Relaxed structures from a DFT study of these cases:
- H2O adsorbed on a full inhibitor layer of hexanethiol (bound by HexSH → C6H13S* + ½ H2; 5.7 per nm²) on bare Ru(0001)
- the reaction C6H13S* + H2O → HexSH + OH* at a full inhibitor layer of hexanethiol (bound by HexSH → C6H13S* + ½ H2; 5.7 per nm²) on bare Ru(0001)

They can include metastable forms and reference structures, such as a clean host or a free molecule. Learned potentials proposed many of the starting structures, and made any amorphous part.

A slab (C54H119ORu100S9), relaxed in r2SCAN+rVV10 with the first 50 atoms held:
283
Lattice="13.485 0 0 -6.7425 11.6784 0 0 0 32.5" pbc="T T F"
Ru 0 1.557 6
Ru 2.697 1.557 6
Ru 5.394 1.557 6
Ru 8.091 1.557 6
Ru 10.788 1.557 6
Ru -1.349 3.893 6
Ru 1.348 3.893 6
Ru 4.045 3.893 6
Ru 6.742 3.893 6
Ru 9.439 3.893 6
Ru -2.697 6.229 6
Ru 0 6.229 6
Ru 2.697 6.229 6
Ru 5.394 6.229 6
Ru 8.091 6.229 6
Ru -4.046 8.564 6
Ru -1.349 8.564 6
Ru 1.348 8.564 6
Ru 4.045 8.564 6
Ru 6.742 8.564 6
Ru -5.394 10.9 6
Ru -2.697 10.9 6
Ru 0 10.9 6
Ru 2.697 10.9 6
Ru 5.394 10.9 6
Ru 1.348 0.779 8.126
Ru 4.045 0.779 8.126
Ru 6.742 0.779 8.126
Ru 9.439 0.779 8.126
Ru 12.136 0.779 8.126
Ru 0 3.114 8.126
Ru 2.697 3.114 8.126
Ru 5.394 3.114 8.126
Ru 8.091 3.114 8.126
Ru 10.788 3.114 8.126
Ru -1.349 5.45 8.126
Ru 1.348 5.45 8.126
Ru 4.045 5.45 8.126
Ru 6.742 5.45 8.126
Ru 9.439 5.45 8.126
Ru -2.697 7.786 8.126
Ru 0 7.786 8.126
Ru 2.697 7.786 8.126
Ru 5.394 7.786 8.126
Ru 8.091 7.786 8.126
Ru -4.046 10.121 8.126
Ru -1.349 10.121 8.126
Ru 1.348 10.121 8.126
Ru 4.045 10.121 8.126
Ru 6.742 10.121 8.126
Ru 0.003 1.558 10.221
Ru 2.688 1.563 10.231
Ru 5.4 1.555 10.246
Ru 8.089 1.556 10.242
Ru 4.041 3.893 10.24
Ru -2.713 6.232 10.236
Ru 5.39 6.236 10.236
Ru -4.051 8.564 10.243
Ru -1.342 8.563 10.239
Ru 1.348 8.555 10.235
Ru 6.735 8.563 10.247
Ru -5.392 10.907 10.23
Ru -2.699 10.897 10.239
Ru 0.013 10.902 10.248
Ru 2.691 10.904 10.245
Ru 5.4 10.897 10.247
Ru 10.786 1.562 10.252
Ru -1.366 3.893 10.281
Ru 1.347 3.891 10.252
Ru 6.751 3.895 10.264
Ru 9.43 3.904 10.251
Ru 0.001 6.219 10.253
Ru 2.692 6.23 10.258
Ru 8.123 6.214 10.285
Ru 4.034 8.564 10.251
Ru 1.346 0.765 12.291
Ru 4.074 0.757 12.284
Ru 6.731 0.777 12.327
Ru 9.461 0.755 12.317
Ru 12.109 0.795 12.295
Ru -0.004 3.1 12.329
Ru 2.717 3.096 12.324
Ru 5.425 3.11 12.318
Ru 8.081 3.098 12.32
Ru 10.802 3.105 12.326
Ru 1.309 5.411 12.338
Ru 4.046 5.432 12.299
Ru -1.339 5.45 12.307
Ru 6.715 5.465 12.313
Ru -2.695 7.802 12.269
Ru 0.007 7.781 12.31
Ru 2.731 7.756 12.332
Ru 5.409 7.765 12.301
Ru 8.053 7.801 12.318
Ru -4.039 10.117 12.315
Ru -1.375 10.109 12.305
Ru 1.356 10.102 12.307
Ru 4.073 10.113 12.308
Ru 6.748 10.132 12.31
Ru 9.445 5.463 12.575
S 1.344 8.576 14.026
S 5.35 0.029 14.077
S 10.845 0.115 14.106
S 4.094 3.942 14.064
S -5.408 10.945 14.063
S 9.164 3.805 14.191
S -2.682 6.599 14.164
S 6.696 7.143 14.156
S 0.742 4.095 14.282
H 8.101 0.169 14.932
H 7.874 1.631 14.924
H -1.451 4.132 15.365
H -2.883 8.633 15.412
H 6.151 9.098 15.44
H 7.192 4.295 15.48
H 4.828 7.923 15.472
O 7.993 0.902 15.559
H 1.714 1.095 15.563
C -0.454 4.484 15.643
H 2.898 5.294 15.591
H -4.337 7.638 15.572
C -3.245 7.623 15.626
C 5.907 8.043 15.596
C 1.154 0.162 15.674
H 0.094 0.415 15.714
C 4.933 0.708 15.746
C 11 0.967 15.743
H 11.921 1.552 15.697
H 5.4 1.694 15.736
C 8.254 4.427 15.704
C 3.886 4.83 15.674
H 8.46 5.498 15.741
H -0.492 5.571 15.73
H 4.645 5.614 15.654
H 3.849 0.835 15.75
H 10.148 1.641 15.78
C 1.033 9.003 15.787
H -0.039 9.213 15.821
H 1.572 9.939 15.958
H 0.929 7.018 16.635
H 2.516 7.773 16.748
H 3.437 10.93 16.74
H 0.026 2.741 16.812
H 3.314 3.103 16.816
C 1.439 7.971 16.82
H -4.091 10.79 16.806
H -0.256 11.336 16.765
H 8.391 2.673 16.943
H 5.017 3.522 16.944
C 0.064 3.832 16.916
C 4.008 3.948 16.896
C -2.707 7.076 16.931
H -1.612 7.068 16.893
C 6.407 7.503 16.92
H -5.691 10.081 16.907
H -1.849 10.594 16.941
C -5.156 11.038 16.882
H 5.169 11.105 16.944
C -1.314 11.551 16.907
C 4.23 11.669 16.901
C 8.678 3.727 16.979
H 1.124 4.082 17.038
H -3.012 6.028 17.047
H 6.224 6.423 16.968
H 7.494 7.623 16.975
H 9.772 3.748 17.063
H 1.837 1.105 18.121
H 5.774 1.589 18.144
H -1.756 4.022 18.069
H 6.974 4.41 18.116
H 2.701 5.118 18.148
H 4.672 8.088 18.067
C 5.765 8.177 18.13
H -2.783 8.905 18.075
H 5.979 9.252 18.112
C 1.316 0.138 18.166
H 0.247 0.381 18.218
C 5.256 0.624 18.223
C 10.72 0.721 18.217
H 9.708 1.141 18.188
C -0.69 4.262 18.169
C 8.068 4.383 18.214
C 3.727 4.731 18.174
H 4.376 5.616 18.21
C -3.153 7.875 18.153
H -4.247 7.952 18.168
C 1.088 8.517 18.203
H 0.006 8.702 18.247
H 11.402 1.578 18.299
H -0.637 5.353 18.261
H 8.389 5.432 18.272
H 1.558 9.503 18.315
H 4.197 0.862 18.387
H 1 6.67 19.323
H 2.572 7.447 19.347
H 3.53 10.608 19.335
H 0.135 11.372 19.287
H -0.26 2.535 19.389
H 3.307 3.004 19.394
C -0.143 3.626 19.44
C 3.93 3.908 19.439
C 1.494 7.649 19.386
C 6.255 7.582 19.445
H -3.94 10.862 19.401
C -5.016 11.077 19.432
C 4.133 11.519 19.448
C -0.939 11.55 19.429
H 8.046 2.639 19.474
H 4.968 3.551 19.478
C 8.44 3.664 19.504
H 0.939 3.806 19.499
H -3.033 6.218 19.521
H 6.022 6.51 19.471
H -1.578 7.191 19.453
C -2.674 7.255 19.46
H 7.351 7.642 19.483
H -5.516 10.1 19.462
H -1.402 10.556 19.488
H 5.174 11.179 19.523
H 9.533 3.56 19.558
H -1.891 3.986 20.639
H 4.578 8.23 20.627
C 1.398 0.177 20.699
H 0.321 0.388 20.718
C 5.578 0.615 20.739
C 10.481 0.556 20.735
H 9.421 0.83 20.678
H 1.89 1.157 20.658
H 6.034 1.61 20.668
C -0.808 4.152 20.705
H 6.847 4.466 20.703
C 3.608 4.681 20.709
H 2.559 4.996 20.681
H 4.194 5.609 20.723
C -3.124 8.019 20.698
H -4.216 8.124 20.679
C 1.145 8.319 20.71
C 5.674 8.26 20.678
H 0.068 8.53 20.728
H -2.729 9.041 20.655
H 1.637 9.299 20.747
H 5.942 9.322 20.663
H 11.03 1.504 20.799
C 7.938 4.367 20.757
H -0.678 5.239 20.75
H 8.329 5.392 20.775
H 4.503 0.79 20.872
H 1.033 6.533 21.941
C 1.531 7.507 21.937
H 3.463 10.454 21.947
H 0.475 11.411 21.853
C -0.605 11.559 21.949
H -0.428 2.435 21.978
H 3.293 2.958 21.989
C -0.266 3.516 21.978
C 8.327 3.644 22.039
C 3.873 3.886 21.98
H 5.857 6.581 22.045
H 2.609 7.322 21.966
C -2.694 7.354 21.998
C 6.15 7.632 21.982
H -5.447 10.159 22.046
H -3.866 10.936 21.994
C -4.943 11.126 21.974
C 3.994 11.41 21.989
H 7.912 2.632 22.06
H 4.928 3.609 22.059
H 9.414 3.551 22.121
H 0.811 3.685 22.07
H -3.096 6.339 22.07
H -1.605 7.279 22.06
H 7.24 7.67 22.059
H -1.06 10.569 22.054
H 5.058 11.186 22.103
H 1.546 0.026 22.865
H 10.408 0.257 22.888
H 5.956 0.431 22.874
H -0.746 3.926 22.869
H 7.968 4.172 22.925
H 3.608 4.454 22.874
H -3.04 7.914 22.869
H 1.256 8.024 22.859
H 5.736 8.148 22.85

A slab (C54H119ORu100S9), relaxed in r2SCAN+rVV10 with the first 50 atoms held:
283
Lattice="13.485 0 0 -6.7425 11.6784 0 0 0 32.5" pbc="T T F"
Ru 0 1.557 6
Ru 2.697 1.557 6
Ru 5.394 1.557 6
Ru 8.091 1.557 6
Ru 10.788 1.557 6
Ru -1.349 3.893 6
Ru 1.348 3.893 6
Ru 4.045 3.893 6
Ru 6.742 3.893 6
Ru 9.439 3.893 6
Ru -2.697 6.229 6
Ru 0 6.229 6
Ru 2.697 6.229 6
Ru 5.394 6.229 6
Ru 8.091 6.229 6
Ru -4.046 8.564 6
Ru -1.349 8.564 6
Ru 1.348 8.564 6
Ru 4.045 8.564 6
Ru 6.742 8.564 6
Ru -5.394 10.9 6
Ru -2.697 10.9 6
Ru 0 10.9 6
Ru 2.697 10.9 6
Ru 5.394 10.9 6
Ru 1.348 0.779 8.126
Ru 4.045 0.779 8.126
Ru 6.742 0.779 8.126
Ru 9.439 0.779 8.126
Ru 12.136 0.779 8.126
Ru 0 3.114 8.126
Ru 2.697 3.114 8.126
Ru 5.394 3.114 8.126
Ru 8.091 3.114 8.126
Ru 10.788 3.114 8.126
Ru -1.349 5.45 8.126
Ru 1.348 5.45 8.126
Ru 4.045 5.45 8.126
Ru 6.742 5.45 8.126
Ru 9.439 5.45 8.126
Ru -2.697 7.786 8.126
Ru 0 7.786 8.126
Ru 2.697 7.786 8.126
Ru 5.394 7.786 8.126
Ru 8.091 7.786 8.126
Ru -4.046 10.121 8.126
Ru -1.349 10.121 8.126
Ru 1.348 10.121 8.126
Ru 4.045 10.121 8.126
Ru 6.742 10.121 8.126
Ru 2.69 1.562 10.238
Ru 5.401 1.552 10.248
Ru 8.09 1.558 10.227
Ru 4.041 3.891 10.239
Ru 9.431 3.905 10.248
Ru -2.716 6.233 10.24
Ru -0.002 6.218 10.244
Ru 2.693 6.232 10.249
Ru 5.391 6.237 10.235
Ru -4.051 8.566 10.245
Ru -1.347 8.566 10.236
Ru 1.348 8.556 10.233
Ru 4.035 8.557 10.236
Ru 6.733 8.564 10.248
Ru -5.393 10.907 10.235
Ru -2.7 10.899 10.246
Ru 2.694 10.904 10.238
Ru 5.4 10.895 10.247
Ru -0.004 1.561 10.25
Ru 10.784 1.563 10.257
Ru -1.365 3.895 10.284
Ru 1.348 3.888 10.254
Ru 6.751 3.898 10.26
Ru 8.125 6.215 10.285
Ru 0.013 10.902 10.253
Ru 9.456 0.738 12.304
Ru 1.355 0.772 12.297
Ru 4.087 0.759 12.301
Ru 6.747 0.78 12.323
Ru 12.116 0.814 12.317
Ru 2.719 3.096 12.328
Ru 5.426 3.112 12.315
Ru 8.086 3.092 12.306
Ru 10.804 3.108 12.32
Ru 1.318 5.423 12.319
Ru 4.046 5.433 12.294
Ru -1.341 5.455 12.307
Ru 6.718 5.467 12.31
Ru -2.696 7.801 12.273
Ru 0.012 7.782 12.293
Ru 2.726 7.755 12.326
Ru 5.405 7.77 12.299
Ru 8.053 7.803 12.318
Ru -4.041 10.122 12.322
Ru -1.373 10.107 12.305
Ru 1.354 10.099 12.313
Ru 4.048 10.12 12.295
Ru 6.748 10.131 12.313
Ru -0.011 3.117 12.357
Ru 9.442 5.452 12.589
S 1.287 8.557 14.046
S 5.422 0.07 14.1
S 4.114 3.953 14.068
S 6.691 7.156 14.149
S -5.424 10.961 14.073
S 3.996 11.578 14.086
S 9.114 3.775 14.206
S -2.714 6.608 14.18
S 0.795 4.205 14.275
H -1.18 2.224 15.132
H 10.91 2.699 15.397
H 7.101 4.226 15.443
H -2.785 8.648 15.423
H 1.67 1.176 15.499
H -1.273 4.661 15.496
H -4.351 7.833 15.458
H 4.886 7.93 15.544
H 6.205 9.11 15.46
H 2.165 11.043 15.491
H 5.532 1.883 15.609
H 3.029 5.425 15.575
H 4.795 5.608 15.626
H -0.083 5.961 15.646
C -3.278 7.688 15.602
C 5.97 8.054 15.623
C 1.13 0.237 15.652
H 0.061 0.462 15.704
C 5.119 0.881 15.734
C 8.156 4.351 15.698
C -0.222 4.879 15.666
C 3.976 4.887 15.666
H -0.387 8.228 15.719
C 3.053 11.654 15.67
H 4.034 0.966 15.837
H 9.487 1.018 15.76
H 8.365 5.42 15.779
C 0.603 8.689 15.763
O 11.677 2.328 15.865
H 0.468 9.76 15.918
H 6.822 0.057 16.75
H 2.513 8.363 16.709
H 4.908 11.495 16.738
H 0.237 3.154 16.845
H 1.429 6.984 16.793
H -4.069 10.939 16.795
C 5.739 0.139 16.9
H 8.256 2.548 16.871
H 3.264 3.244 16.852
H 4.999 3.505 16.947
C 4.035 4.022 16.906
H -1.849 6.823 16.941
C -2.908 7.097 16.946
C 6.522 7.512 16.925
H 7.609 7.645 16.948
C 1.464 8.078 16.852
H 3.841 10.111 16.949
H -5.655 10.202 16.946
H -1.397 10.793 16.935
C -5.139 11.167 16.879
C 3.862 11.203 16.873
C 8.559 3.6 16.951
H 9.652 3.6 17.045
C 0.277 4.242 16.952
H 6.353 6.43 16.973
H 1.328 4.504 17.11
H -3.455 6.16 17.108
H -1.603 4.494 17.966
H -2.551 8.952 17.986
C 1.331 0.308 18.137
H 10.283 1.245 18.096
H 1.854 1.272 18.065
H 2.888 5.366 18.146
C -3.164 8.049 18.113
H 4.814 8.044 18.129
H -4.204 8.395 18.1
H 6.08 9.254 18.125
H 8.991 0.062 18.206
C 10.083 0.169 18.153
H 0.262 0.555 18.175
C 5.457 0.842 18.225
H 5.932 1.83 18.218
H 6.865 4.196 18.16
C 7.962 4.216 18.213
C -0.537 4.647 18.174
C 3.853 4.845 18.178
H 4.614 5.634 18.214
C 5.905 8.171 18.155
C 0.972 8.56 18.214
H 4.378 1.027 18.314
H 8.239 5.277 18.262
H -0.12 8.439 18.267
H 1.153 9.64 18.286
H -0.409 5.722 18.359
H -0.409 2.81 19.279
H 2.692 7.88 19.331
H 5.054 11.306 19.34
C 5.933 0.065 19.445
H 3.232 3.168 19.38
C -0.152 3.867 19.424
C 3.936 4.009 19.448
H 1.31 6.806 19.417
C 1.597 7.865 19.415
H -1.25 10.738 19.432
H -3.932 11.059 19.401
C -5.007 11.281 19.422
C 3.959 11.274 19.42
H 0.276 11.594 19.389
H 8.11 2.468 19.469
C 8.429 3.519 19.484
H 9.528 3.495 19.494
H 4.932 3.556 19.522
H 6.249 6.52 19.495
H -1.805 7.086 19.476
C -2.854 7.405 19.459
C 6.453 7.598 19.457
H 7.547 7.69 19.465
H 3.696 10.211 19.508
H -5.512 10.307 19.474
H 0.939 3.897 19.556
H -3.443 6.483 19.562
H -1.909 4.414 20.539
H 1.904 1.385 20.609
H 10.583 1.383 20.604
H -4.17 8.628 20.641
H -2.532 9.227 20.552
C 10.267 0.335 20.678
C 1.402 0.412 20.668
H 9.17 0.359 20.718
H 0.328 0.634 20.669
H 6.835 4.217 20.748
C -0.822 4.39 20.688
C 3.645 4.809 20.711
H 2.625 5.203 20.656
H 4.302 5.688 20.74
H 4.788 8.189 20.678
C -3.122 8.308 20.654
C 5.882 8.265 20.701
C 1.175 8.515 20.728
H 6.104 9.338 20.669
H 1.527 9.554 20.735
C 5.586 0.758 20.756
H 4.503 0.93 20.794
H 6.045 1.754 20.765
C 7.932 4.188 20.758
H 8.256 5.236 20.762
H -0.523 5.435 20.843
H 0.08 8.573 20.759
H -0.832 2.539 21.82
C -0.488 3.572 21.927
H 3.172 3.111 21.975
C 8.42 3.494 22.022
C 3.815 3.996 21.987
H 1.287 6.772 22.016
H -1.748 7.364 22.044
C -2.805 7.638 21.984
H 2.776 7.712 21.956
C 6.413 7.663 21.994
H 7.503 7.743 22.046
C 1.685 7.789 21.964
H -1.175 10.666 22.012
H -3.888 11.173 21.994
C -4.96 11.387 21.963
C 4.068 11.397 21.959
H 5.162 11.386 21.957
H 0.371 11.51 21.989
C -0.713 11.657 21.986
H 8.083 2.455 22.055
H 0.593 3.541 22.095
H 9.513 3.484 22.063
H 4.845 3.647 22.099
H 6.161 6.602 22.067
H -3.387 6.72 22.108
H -5.487 10.433 22.061
H 3.732 10.362 22.069
H 1.537 0.316 22.837
H 10.486 0.273 22.842
H -0.954 3.987 22.823
H -3.028 8.293 22.829
H 5.76 0.497 22.908
H 8.057 3.993 22.922
H 3.561 4.581 22.873
H 6 8.167 22.871
H 1.393 8.308 22.88

A slab (C54H117Ru100S9), relaxed in r2SCAN+rVV10 with the first 50 atoms held:
280
Lattice="13.485 0 0 -6.7425 11.6784 0 0 0 32.5" pbc="T T F"
Ru 0 1.557 6
Ru 2.697 1.557 6
Ru 5.394 1.557 6
Ru 8.091 1.557 6
Ru 10.788 1.557 6
Ru -1.349 3.893 6
Ru 1.348 3.893 6
Ru 4.045 3.893 6
Ru 6.742 3.893 6
Ru 9.439 3.893 6
Ru -2.697 6.229 6
Ru 0 6.229 6
Ru 2.697 6.229 6
Ru 5.394 6.229 6
Ru 8.091 6.229 6
Ru -4.046 8.564 6
Ru -1.349 8.564 6
Ru 1.348 8.564 6
Ru 4.045 8.564 6
Ru 6.742 8.564 6
Ru -5.394 10.9 6
Ru -2.697 10.9 6
Ru 0 10.9 6
Ru 2.697 10.9 6
Ru 5.394 10.9 6
Ru 1.348 0.779 8.126
Ru 4.045 0.779 8.126
Ru 6.742 0.779 8.126
Ru 9.439 0.779 8.126
Ru 12.136 0.779 8.126
Ru 0 3.114 8.126
Ru 2.697 3.114 8.126
Ru 5.394 3.114 8.126
Ru 8.091 3.114 8.126
Ru 10.788 3.114 8.126
Ru -1.349 5.45 8.126
Ru 1.348 5.45 8.126
Ru 4.045 5.45 8.126
Ru 6.742 5.45 8.126
Ru 9.439 5.45 8.126
Ru -2.697 7.786 8.126
Ru 0 7.786 8.126
Ru 2.697 7.786 8.126
Ru 5.394 7.786 8.126
Ru 8.091 7.786 8.126
Ru -4.046 10.121 8.126
Ru -1.349 10.121 8.126
Ru 1.348 10.121 8.126
Ru 4.045 10.121 8.126
Ru 6.742 10.121 8.126
Ru 0 1.557 10.233
Ru 2.693 1.56 10.234
Ru 8.091 1.558 10.228
Ru 4.041 3.893 10.24
Ru 9.43 3.905 10.249
Ru -2.715 6.233 10.238
Ru 5.39 6.238 10.235
Ru -4.051 8.566 10.245
Ru -1.344 8.566 10.241
Ru 1.348 8.555 10.234
Ru 4.035 8.561 10.245
Ru 6.734 8.564 10.248
Ru -5.393 10.906 10.233
Ru -2.699 10.899 10.246
Ru 0.012 10.904 10.248
Ru 2.692 10.906 10.24
Ru 5.4 10.895 10.25
Ru 5.4 1.554 10.251
Ru 10.786 1.562 10.255
Ru -1.366 3.894 10.28
Ru 1.347 3.889 10.254
Ru 6.75 3.897 10.26
Ru 0 6.218 10.251
Ru 2.689 6.228 10.259
Ru 8.124 6.214 10.285
Ru 9.46 0.74 12.304
Ru 1.352 0.77 12.291
Ru 4.089 0.759 12.3
Ru 6.75 0.783 12.324
Ru 12.116 0.815 12.313
Ru -0.004 3.103 12.33
Ru 2.719 3.098 12.325
Ru 5.424 3.112 12.317
Ru 8.084 3.093 12.307
Ru 10.802 3.106 12.324
Ru 1.306 5.411 12.338
Ru 4.045 5.435 12.296
Ru -1.342 5.452 12.305
Ru 6.715 5.466 12.311
Ru -2.696 7.804 12.271
Ru 0.004 7.778 12.306
Ru 2.729 7.757 12.329
Ru 5.408 7.766 12.299
Ru 8.054 7.803 12.317
Ru -4.04 10.12 12.32
Ru -1.374 10.11 12.307
Ru 1.354 10.096 12.303
Ru 4.045 10.116 12.307
Ru 6.748 10.13 12.312
Ru 9.442 5.458 12.581
S 1.321 8.573 14.03
S 5.423 0.066 14.1
S 4.074 3.957 14.068
S 6.699 7.133 14.149
S -5.424 10.959 14.063
S 4.069 11.675 14.09
S 9.154 3.771 14.182
S -2.702 6.606 14.169
S 0.718 4.095 14.292
H -1.521 4.318 15.261
H 7.144 4.266 15.402
H -2.866 8.629 15.433
H 2.803 5.328 15.52
H -4.363 7.693 15.535
H 4.823 7.917 15.454
H 6.165 9.071 15.465
H 9.021 0.46 15.612
H 1.654 1.12 15.558
H 5.439 1.863 15.639
C -0.506 4.478 15.627
C -3.275 7.633 15.622
C 5.902 8.017 15.594
C 1.109 0.178 15.668
H 0.041 0.413 15.7
C 10.108 0.536 15.709
C 5.045 0.849 15.733
C 8.199 4.346 15.678
C 3.786 4.866 15.656
H 4.545 5.65 15.669
H 3.957 0.908 15.799
H 10.367 1.596 15.776
H 8.443 5.405 15.789
H -0.387 5.542 15.844
C 0.945 9.068 15.762
H -0.135 9.233 15.762
H 1.438 10.034 15.895
H -0.536 2.594 16.668
H 0.905 7.111 16.667
H 6.725 0.011 16.782
H 8.198 2.525 16.826
H 3.191 3.12 16.755
C -0.197 3.622 16.848
H 2.455 7.931 16.792
C 1.37 8.089 16.837
H 3.602 10.37 16.798
H -4.108 10.838 16.791
C 5.64 0.104 16.91
C 8.544 3.561 16.926
C 3.845 3.991 16.887
H 6.157 6.366 16.944
H -1.708 6.943 16.909
C -2.799 7.051 16.935
C 6.375 7.44 16.913
H -5.689 10.087 16.89
H -1.501 10.76 16.935
C -5.179 11.058 16.872
C 3.899 11.423 16.886
H 4.996 11.432 16.873
H 9.635 3.512 17.035
H 0.889 3.562 16.988
H 4.861 3.6 17.012
H 7.466 7.524 16.979
H -3.197 6.035 17.055
H -1.915 4.236 18.015
H 1.777 1.117 18.128
C -0.825 4.173 18.125
H 6.853 4.222 18.1
C 3.437 4.758 18.141
H 2.383 5.055 18.06
C -3.182 7.895 18.146
H 4.649 8.062 18.051
C 5.744 8.116 18.126
H -2.718 8.887 18.064
H 5.992 9.185 18.127
C 1.277 0.139 18.163
C 10.139 0.334 18.2
H 0.203 0.361 18.217
H 9.04 0.35 18.194
C 5.332 0.804 18.23
H 5.788 1.803 18.226
C 7.948 4.195 18.18
H 8.268 5.244 18.238
H 4.009 5.694 18.199
H -4.264 8.073 18.153
C 0.969 8.645 18.201
H -0.121 8.78 18.224
H 4.249 0.97 18.307
H 10.45 1.385 18.26
H -0.483 5.207 18.265
H 1.393 9.652 18.308
H -0.902 2.355 19.287
H 0.94 6.808 19.336
H 7.988 2.442 19.438
H 3.115 3.004 19.353
H 0.604 3.238 19.435
C -0.485 3.368 19.372
C 3.653 3.96 19.42
H 5.911 6.42 19.442
C 6.198 7.48 19.435
H 2.478 7.647 19.374
C 1.392 7.807 19.399
H -5.522 10.085 19.441
H 3.55 10.231 19.408
H -1.368 10.707 19.447
H -3.963 10.884 19.396
C -5.045 11.075 19.423
H 4.979 11.243 19.44
C 3.881 11.278 19.441
H 0.154 11.571 19.401
C 5.809 0.038 19.455
H 9.445 3.411 19.508
C 8.349 3.479 19.462
H 4.715 3.696 19.504
H -3.225 6.241 19.52
H -1.683 7.067 19.453
C -2.768 7.238 19.457
H 7.296 7.487 19.48
H -2.076 4.145 20.595
H 2.139 4.907 20.613
H 4.546 8.175 20.621
H -2.671 9.029 20.642
C 1.342 0.154 20.695
H 9.043 0.29 20.72
C 10.139 0.254 20.729
H 0.262 0.351 20.701
H 1.82 1.141 20.668
H 10.468 1.3 20.742
C -0.988 4.02 20.654
H 6.743 4.227 20.68
C 7.838 4.169 20.72
C 3.215 4.702 20.674
H -0.579 5.037 20.718
H 8.189 5.208 20.727
H 3.704 5.684 20.698
C -3.148 8.042 20.693
H -4.227 8.235 20.68
C 5.642 8.164 20.675
C 0.999 8.467 20.716
H -0.086 8.626 20.723
H 5.948 9.217 20.673
C 5.452 0.732 20.762
H 4.366 0.88 20.803
H 5.889 1.738 20.765
H 1.445 9.469 20.756
H -1.047 2.234 21.886
C -0.623 3.242 21.91
H 0.953 6.68 21.949
C 1.41 7.674 21.948
H 7.912 2.437 22.027
H 3.042 2.961 21.958
H 0.462 3.138 22.002
C 8.272 3.469 22.001
C 3.525 3.942 21.956
H 5.752 6.458 22.01
H -1.685 7.175 22.04
C -2.763 7.348 21.992
H 2.494 7.532 21.983
C 6.088 7.498 21.969
H 7.179 7.491 22.05
H -5.504 10.128 22.033
H 3.529 10.189 22.016
H -1.272 10.645 22.024
H -3.927 10.915 21.997
C -5.005 11.099 21.968
C 3.878 11.225 21.988
H 4.97 11.202 22.034
H 0.258 11.516 21.993
C -0.828 11.644 21.994
H 9.363 3.436 22.078
H 4.601 3.774 22.061
H -3.254 6.373 22.073
H -0.99 3.736 22.811
H 3.183 4.485 22.84
H 5.691 8.013 22.846
H 10.26 0.046 22.89
H 5.64 0.482 22.916
H 7.89 3.98 22.888
H -3.047 7.939 22.865
H 1.109 8.18 22.868
H -5.27 11.671 22.86
